Relaxed structures: C2/m Hf2Te(001) on P21/c Pd7Se2(001)

4 cells of Hf2Te(001) on 4 of Pd7Se2(001), with [010] along [1-10]; the film is strained by +4.8% and +0.7% in the plane and −1.8% along its normal. The learned potential PET-MAD placed the film on the substrate, for up to three pairs of terminations. DFT then relaxed up to 6 Å on each side of the interface, with the rest of the substrate held and the rest of the film rigid, and the same atoms of each slab alone.

The interface (64 Hf, 84 Pd, 24 Se and 32 Te atoms), relaxed in r2SCAN+rVV10:
204
Lattice="5.3641 5.5676 0 -10.7283 11.1351 0 0 0 46.08" pbc="T T F"
Se -1.021 6.302 6.869
Se 4.343 6.302 6.869
Se -6.386 11.869 6.869
Se -1.021 11.869 6.869
Pd 0.04 2.848 7.586
Pd -5.324 8.415 7.586
Pd 0.04 8.415 7.586
Pd -5.324 13.983 7.586
Pd -2.639 7.616 8.065
Pd 2.725 7.616 8.065
Pd -8.003 13.183 8.065
Pd -2.639 13.183 8.065
Pd -4.539 5.574 8.247
Pd 0.826 5.574 8.247
Pd -9.903 11.141 8.247
Pd -4.539 11.141 8.247
Pd -1.811 4.781 8.731
Pd 3.553 4.781 8.731
Pd -7.175 10.348 8.731
Pd -1.811 10.348 8.731
Se 1.523 3.588 9.557
Se -3.841 9.156 9.557
Se 1.523 9.156 9.557
Se -3.841 14.723 9.557
Pd -0.546 1.934 10.019
Pd -5.91 7.502 10.019
Pd -0.546 7.502 10.019
Pd -5.91 13.07 10.019
Pd -3.227 6.509 10.515
Pd 2.137 6.509 10.515
Pd -8.592 12.076 10.515
Pd -3.228 12.076 10.515
Pd -0.067 4.821 11.022
Pd -5.431 10.389 11.022
Pd -0.067 10.389 11.022
Pd -5.431 15.956 11.022
Pd -2.398 3.422 11.617
Pd 2.966 3.422 11.617
Pd -7.763 8.99 11.617
Pd -2.398 8.99 11.617
Se -1.459 6.56 12.206
Se 3.905 6.56 12.206
Se -6.823 12.127 12.206
Se -1.459 12.127 12.206
Pd 0.531 2.441 12.466
Pd -4.833 8.008 12.466
Pd 0.531 8.008 12.466
Pd -4.833 13.576 12.466
Pd -3.524 5.489 13.018
Pd 1.84 5.489 13.018
Pd -8.889 11.057 13.018
Pd -3.524 11.057 13.018
Pd -0.842 4.734 13.819
Pd 4.522 4.734 13.819
Pd -6.206 10.302 13.819
Pd -0.842 10.302 13.819
Pd -2.151 7.783 14.37
Pd 3.213 7.783 14.37
Pd -7.515 13.351 14.37
Pd -2.151 13.351 14.37
Se 1.223 3.664 14.63
Se -4.141 9.232 14.63
Se 1.223 9.232 14.63
Se -4.141 14.799 14.63
Pd 0.437 1.299 15.119
Pd -4.925 6.821 15.1
Pd 0.489 6.826 15.102
Pd -4.888 12.442 15.062
Pd -8.094 10.794 15.713
Pd 2.722 5.216 15.81
Pd -2.708 10.796 15.777
Pd -2.712 5.276 15.853
Pd -0.48 3.748 16.348
Pd -5.703 9.127 16.514
Pd -0.443 9.168 16.473
Pd -5.737 14.85 16.483
Se -6.642 12.441 16.76
Se -1.209 1.304 16.942
Se -1.189 12.306 16.932
Se -1.071 6.718 16.962
Pd -3.095 8.063 17.146
Pd 2.195 8.287 17.213
Pd -3.19 13.724 17.199
Pd 2.201 2.774 17.326
Pd -4.648 11.4 17.744
Pd 0.973 5.666 17.807
Pd -4.597 5.66 17.883
Pd -9.881 11.437 17.861
Pd -7.312 10.482 18.238
Pd -2.074 10.533 18.485
Pd 3.679 5.104 18.656
Pd -0.288 2.804 18.832
Pd -1.824 5.096 18.86
Se -4.219 9.334 18.943
Pd -5.929 13.618 19.015
Pd -0.816 8.126 19.221
Pd -6.262 7.699 19.252
Se -3.928 15.035 19.268
Se 1.402 9.384 19.374
Se 1.753 3.916 19.505
Pd -3.332 7.164 19.887
Pd -8.144 12.445 19.902
Pd 2.783 7.429 19.965
Pd -3.615 12.609 20.087
Pd 0.459 5.988 20.36
Pd -5.933 10.465 20.398
Pd -0.056 0.811 20.65
Pd -1.574 10.968 21.079
Hf -1.814 5.648 21.499
Hf 0.645 8.555 21.729
Hf -8.462 10.157 21.679
Hf -5.98 12.708 21.656
Te -2.205 8.577 22.027
Te -4.659 6.006 22.066
Te -6.149 15.541 22.088
Te -8.887 13.03 22.295
Te -1.859 2.89 22.552
Te -3.114 12.727 22.684
Te 0.912 5.703 22.886
Te -5.715 9.841 22.88
Hf -1.313 10.65 24.083
Hf -0.012 0.856 24.156
Hf 2.747 3.742 24.229
Hf -3.973 7.832 24.226
Hf -3.615 4.691 24.542
Hf -0.887 7.524 24.527
Hf -7.589 11.62 24.538
Hf -4.893 14.494 24.571
Hf -0.521 4.266 24.927
Hf 2.261 7.175 24.947
Hf -7.178 8.477 24.948
Hf -4.428 11.336 24.952
Hf 1.367 2.285 26.474
Hf 4.05 5.069 26.474
Hf -5.338 6.461 26.474
Hf -2.656 9.245 26.474
Hf -2.225 6.098 26.833
Hf 0.457 8.882 26.833
Hf -8.93 10.274 26.833
Hf -6.248 13.058 26.833
Hf -1.796 2.964 27.266
Hf 0.887 5.748 27.266
Hf -5.819 9.924 27.266
Hf -3.137 12.708 27.266
Te 0.003 0.929 28.695
Te 2.685 3.712 28.695
Te -4.02 7.888 28.695
Te -1.338 10.672 28.695
Hf -3.858 4.981 29.332
Hf -1.176 7.764 29.332
Hf -7.881 11.94 29.332
Hf -5.199 14.724 29.332
Te -0.963 4.827 29.355
Te 1.719 7.611 29.355
Te -7.668 9.003 29.355
Te -4.986 11.787 29.355
Hf -1.829 5.739 31.945
Te -4.725 5.888 31.923
Hf 0.854 8.523 31.945
Te -2.043 8.672 31.923
Hf -8.534 9.915 31.945
Hf -5.852 12.699 31.945
Te -8.748 12.848 31.923
Te -6.066 15.632 31.923
Te -1.669 2.829 32.581
Te 1.013 5.613 32.581
Te -5.692 9.789 32.581
Te -3.01 12.572 32.581
Hf 0.123 0.801 34.009
Hf 2.805 3.585 34.009
Hf -3.9 7.76 34.009
Hf -1.218 10.544 34.009
Hf -3.459 4.63 34.444
Hf -0.777 7.414 34.444
Hf -7.482 11.59 34.444
Hf -4.8 14.373 34.444
Hf -0.353 4.263 34.802
Hf 2.329 7.047 34.802
Hf -7.058 8.439 34.802
Hf -4.376 11.223 34.802
Hf 1.342 2.345 36.346
Hf 4.024 5.129 36.346
Hf -5.363 6.521 36.346
Hf -2.681 9.305 36.346
Hf -2.265 6.168 36.652
Hf 0.417 8.951 36.652
Hf -8.97 10.343 36.652
Hf -6.288 13.127 36.652
Hf -1.833 2.998 37.136
Hf 0.849 5.782 37.136
Hf -5.856 9.957 37.136
Hf -3.174 12.741 37.136
Te -0.057 0.996 38.635
Te 2.625 3.779 38.635
Te -4.08 7.955 38.635
Te -1.398 10.739 38.635
Hf -3.88 5.035 38.867
Hf -1.198 7.819 38.867
Hf -7.903 11.995 38.867
Hf -5.221 14.778 38.867
Te -1.052 4.961 39.289
Te 1.63 7.745 39.289
Te -7.757 9.137 39.289
Te -5.075 11.921 39.289

The strained slab of C2/m Hf2Te(001) alone (64 Hf and 32 Te atoms), relaxed in r2SCAN+rVV10:
96
Lattice="5.3641 5.5676 0 -10.7283 11.1351 0 0 0 30.72" pbc="T T F"
Te -4.732 5.903 6.722
Te -2.05 8.687 6.722
Te -8.755 12.862 6.722
Te -6.073 15.646 6.722
Hf -1.888 5.81 7.1
Hf 0.794 8.593 7.1
Hf -8.594 9.985 7.1
Hf -5.912 12.769 7.1
Te -1.694 2.896 7.385
Te 0.988 5.68 7.385
Te -5.718 9.855 7.385
Te -3.035 12.639 7.385
Hf 0.092 0.886 8.878
Hf 2.774 3.67 8.878
Hf -3.931 7.846 8.878
Hf -1.249 10.63 8.878
Hf -3.495 4.675 9.318
Hf -0.813 7.458 9.318
Hf -7.519 11.634 9.318
Hf -4.837 14.418 9.318
Hf -0.428 4.345 9.641
Hf 2.254 7.129 9.641
Hf -7.133 8.521 9.641
Hf -4.451 11.305 9.641
Hf 1.294 2.4 11.192
Hf 3.976 5.184 11.192
Hf -5.411 6.576 11.192
Hf -2.729 9.36 11.192
Hf -2.298 6.213 11.551
Hf 0.384 8.997 11.551
Hf -9.004 10.389 11.551
Hf -6.321 13.173 11.551
Hf -1.869 3.079 11.984
Hf 0.813 5.863 11.984
Hf -5.892 10.039 11.984
Hf -3.21 12.823 11.984
Te -0.07 1.044 13.413
Te 2.612 3.828 13.413
Te -4.093 8.003 13.413
Te -1.411 10.787 13.413
Hf -3.931 5.096 14.05
Hf -1.249 7.879 14.05
Hf -7.954 12.055 14.05
Hf -5.272 14.839 14.05
Te -1.036 4.942 14.073
Te 1.646 7.726 14.073
Te -7.741 9.118 14.073
Te -5.059 11.902 14.073
Te -4.798 6.003 16.641
Te -2.116 8.787 16.641
Te -8.821 12.963 16.641
Te -6.139 15.747 16.641
Hf -1.902 5.854 16.663
Hf 0.78 8.638 16.663
Hf -8.607 10.03 16.663
Hf -5.925 12.814 16.663
Te -1.742 2.944 17.299
Te 0.94 5.728 17.299
Te -5.765 9.904 17.299
Te -3.083 12.688 17.299
Hf 0.05 0.916 18.727
Hf 2.732 3.7 18.727
Hf -3.973 7.876 18.727
Hf -1.291 10.659 18.727
Hf -3.532 4.745 19.162
Hf -0.85 7.529 19.162
Hf -7.556 11.705 19.162
Hf -4.873 14.489 19.162
Hf -0.426 4.379 19.52
Hf 2.256 7.162 19.52
Hf -7.131 8.554 19.52
Hf -4.449 11.338 19.52
Hf 1.269 2.46 21.064
Hf 3.951 5.244 21.064
Hf -5.436 6.636 21.064
Hf -2.754 9.42 21.064
Hf -2.338 6.283 21.37
Hf 0.344 9.066 21.37
Hf -9.044 10.458 21.37
Hf -6.361 13.242 21.37
Hf -1.906 3.113 21.854
Hf 0.776 5.897 21.854
Hf -5.929 10.072 21.854
Hf -3.247 12.856 21.854
Te -0.13 1.111 23.352
Te 2.552 3.895 23.352
Te -4.153 8.07 23.352
Te -1.471 10.854 23.352
Hf -3.953 5.15 23.585
Hf -1.271 7.934 23.585
Hf -7.976 12.11 23.585
Hf -5.294 14.894 23.585
Te -1.126 5.076 24.007
Te 1.557 7.86 24.007
Te -7.831 9.252 24.007
Te -5.149 12.036 24.007

The interface (64 Hf, 84 Pd, 24 Se and 32 Te atoms), relaxed in r2SCAN+rVV10:
204
Lattice="5.3641 5.5676 0 -10.7283 11.1351 0 0 0 46.08" pbc="T T F"
Se -0.926 6.449 6.937
Se 4.438 6.449 6.937
Se -6.29 12.016 6.937
Se -0.926 12.016 6.937
Pd -2.483 4.628 7.159
Pd 2.882 4.628 7.159
Pd -7.847 10.195 7.159
Pd -2.483 10.195 7.159
Pd -0.112 3.014 7.89
Pd -5.477 8.582 7.89
Pd -0.112 8.582 7.89
Pd -5.477 14.149 7.89
Pd -2.72 7.511 8.243
Pd 2.645 7.511 8.243
Pd -8.084 13.079 8.243
Pd -2.72 13.079 8.243
Pd -4.77 5.582 8.624
Pd 0.594 5.582 8.624
Pd -10.134 11.15 8.624
Pd -4.77 11.15 8.624
Pd -1.901 4.618 9.668
Pd 3.463 4.618 9.668
Pd -7.266 10.185 9.668
Pd -1.901 10.185 9.668
Se 1.393 3.398 9.876
Se -3.971 8.965 9.876
Se 1.393 8.965 9.876
Se -3.971 14.533 9.876
Pd -0.662 1.877 10.332
Pd -6.026 7.444 10.332
Pd -0.662 7.444 10.332
Pd -6.026 13.012 10.332
Pd -3.321 6.651 10.86
Pd 2.043 6.651 10.86
Pd -8.685 12.218 10.86
Pd -3.321 12.218 10.86
Pd 0.065 4.825 11.453
Pd -5.299 10.393 11.453
Pd 0.065 10.393 11.453
Pd -5.299 15.96 11.453
Pd -2.249 3.37 12.14
Pd 3.115 3.37 12.14
Pd -7.613 8.938 12.14
Pd -2.249 8.938 12.14
Se -1.459 6.56 12.589
Se 3.905 6.56 12.589
Se -6.823 12.127 12.589
Se -1.459 12.127 12.589
Pd 0.531 2.441 12.849
Pd -4.833 8.008 12.849
Pd 0.531 8.008 12.849
Pd -4.833 13.576 12.849
Pd -3.524 5.489 13.401
Pd 1.84 5.489 13.401
Pd -8.889 11.057 13.401
Pd -3.524 11.057 13.401
Pd -0.842 4.734 14.202
Pd 4.522 4.734 14.202
Pd -6.206 10.302 14.202
Pd -0.842 10.302 14.202
Pd -2.151 7.783 14.754
Pd 3.213 7.783 14.754
Pd -7.515 13.351 14.754
Pd -2.151 13.351 14.754
Se 1.227 3.664 14.942
Se -4.182 9.197 15.002
Se 1.253 9.261 14.954
Se -4.161 14.769 14.986
Pd 0.483 1.3 15.412
Pd -4.934 12.412 15.436
Pd -4.974 6.801 15.461
Pd 0.507 6.907 15.453
Pd -2.72 10.851 16.142
Pd -2.689 5.237 16.235
Pd 2.673 5.182 16.177
Pd -8.065 10.753 16.165
Pd -0.337 3.727 16.845
Pd -5.964 9.073 16.845
Pd -0.318 9.341 16.895
Pd -5.766 14.712 16.945
Se -1.221 1.292 17.141
Se -1.233 6.994 17.177
Se -6.565 12.314 17.237
Pd -3.299 8.366 17.349
Se -1.182 12.232 17.387
Pd 2.221 2.667 17.549
Pd 2.219 8.318 17.634
Pd -3.208 13.601 17.564
Pd -9.902 11.385 18.042
Pd 0.775 5.944 18.1
Pd -4.653 11.069 18.152
Pd -4.482 5.971 18.314
Pd 3.601 5.172 18.895
Pd -1.933 10.443 18.943
Pd -7.314 10.515 19.069
Pd -0.56 2.373 19.298
Se -2.812 4.53 19.293
Se 1.54 4.045 19.443
Se -4.166 14.926 19.395
Pd -1.984 7.303 19.568
Pd -6.248 8.024 19.62
Se -4.015 9.172 19.557
Pd 0.229 9.003 19.7
Pd -6.048 13.053 19.712
Pd -3.314 12.448 20.134
Pd 2.196 7.203 20.195
Pd -8.718 12.741 20.166
Pd -0.59 5.009 20.291
Hf -6.886 11.17 21.58
Hf -0.097 7.227 21.702
Hf -3.061 4.036 21.842
Hf -4.309 14.044 21.895
Te -3.07 7.085 22.045
Te -0.609 10.14 21.982
Te -7.168 14.122 22.041
Te -9.859 11.382 22.076
Te -6.791 8.334 22.503
Te -4.129 11.13 22.595
Te -0.163 4.168 22.731
Te 2.671 6.806 22.713
Hf 1.699 2.13 24.12
Hf 4.43 4.871 24.137
Hf -4.996 6.315 24.089
Hf -2.307 9.049 24.084
Hf 0.786 8.719 24.443
Hf -1.885 5.922 24.516
Hf -8.545 10.12 24.483
Hf -5.933 12.834 24.468
Hf -5.477 9.707 24.849
Hf -2.796 12.523 24.839
Hf -1.472 2.743 24.885
Hf 1.221 5.546 24.881
Hf 0.356 0.721 26.396
Hf 3.038 3.505 26.396
Hf -3.667 7.681 26.396
Hf -0.985 10.464 26.396
Hf -3.236 4.534 26.755
Hf -0.554 7.318 26.755
Hf -7.26 11.493 26.755
Hf -4.577 14.277 26.755
Hf -0.125 4.184 27.188
Hf 2.557 6.968 27.188
Hf -6.83 8.36 27.188
Hf -4.148 11.143 27.188
Te 1.674 2.148 28.617
Te 4.356 4.932 28.617
Te -5.032 6.324 28.617
Te -2.35 9.108 28.617
Te -1.974 3.263 29.277
Te 0.708 6.047 29.277
Hf -2.187 6.2 29.254
Hf 0.495 8.984 29.254
Te -5.997 10.222 29.277
Hf -8.893 10.376 29.254
Te -3.315 13.006 29.277
Hf -6.21 13.159 29.254
Te -3.054 7.108 31.845
Te -0.372 9.892 31.845
Te -9.759 11.284 31.845
Te -7.077 14.067 31.845
Hf -2.84 4.175 31.867
Hf -0.158 6.959 31.867
Hf -6.863 11.134 31.867
Hf -4.181 13.918 31.867
Te 0.002 4.049 32.503
Te 2.684 6.833 32.503
Te -6.703 8.224 32.503
Te -4.021 11.008 32.503
Hf 1.794 2.021 33.931
Hf 4.476 4.804 33.931
Hf -4.911 6.196 33.931
Hf -2.229 8.98 33.931
Hf -1.788 5.85 34.366
Hf 0.894 8.633 34.366
Hf -8.493 10.025 34.366
Hf -5.812 12.809 34.366
Hf -1.364 2.699 34.724
Hf 1.318 5.483 34.724
Hf -5.387 9.659 34.724
Hf -2.705 12.443 34.724
Hf 0.331 0.781 36.268
Hf 3.013 3.565 36.268
Hf -3.692 7.74 36.268
Hf -1.01 10.524 36.268
Hf -3.276 4.603 36.574
Hf -0.594 7.387 36.574
Hf -7.3 11.563 36.574
Hf -4.617 14.347 36.574
Hf -0.162 4.218 37.058
Hf 2.52 7.001 37.058
Hf -6.867 8.393 37.058
Hf -4.185 11.177 37.058
Te 1.614 2.215 38.556
Te 4.296 4.999 38.556
Te -5.091 6.391 38.556
Te -2.409 9.175 38.556
Hf -2.209 6.255 38.789
Hf 0.473 9.039 38.789
Hf -8.914 10.43 38.789
Hf -6.232 13.214 38.789
Te -2.063 3.397 39.211
Te 0.619 6.181 39.211
Te -6.087 10.356 39.211
Te -3.405 13.14 39.211
